Relaxed crystal structures

Gd3N2S (P-3m1), relaxed in r2SCAN:
{"group": "P-3m1", "cell": {"a": 3.614, "c": 9.218}, "sites": [["Gd", "1a", 0, 0, 0], ["Gd", "2d", "1/3", "2/3", 0.2965], ["N", "2d", "1/3", "2/3", 0.8402], ["S", "1b", 0, 0, 0.5]]}
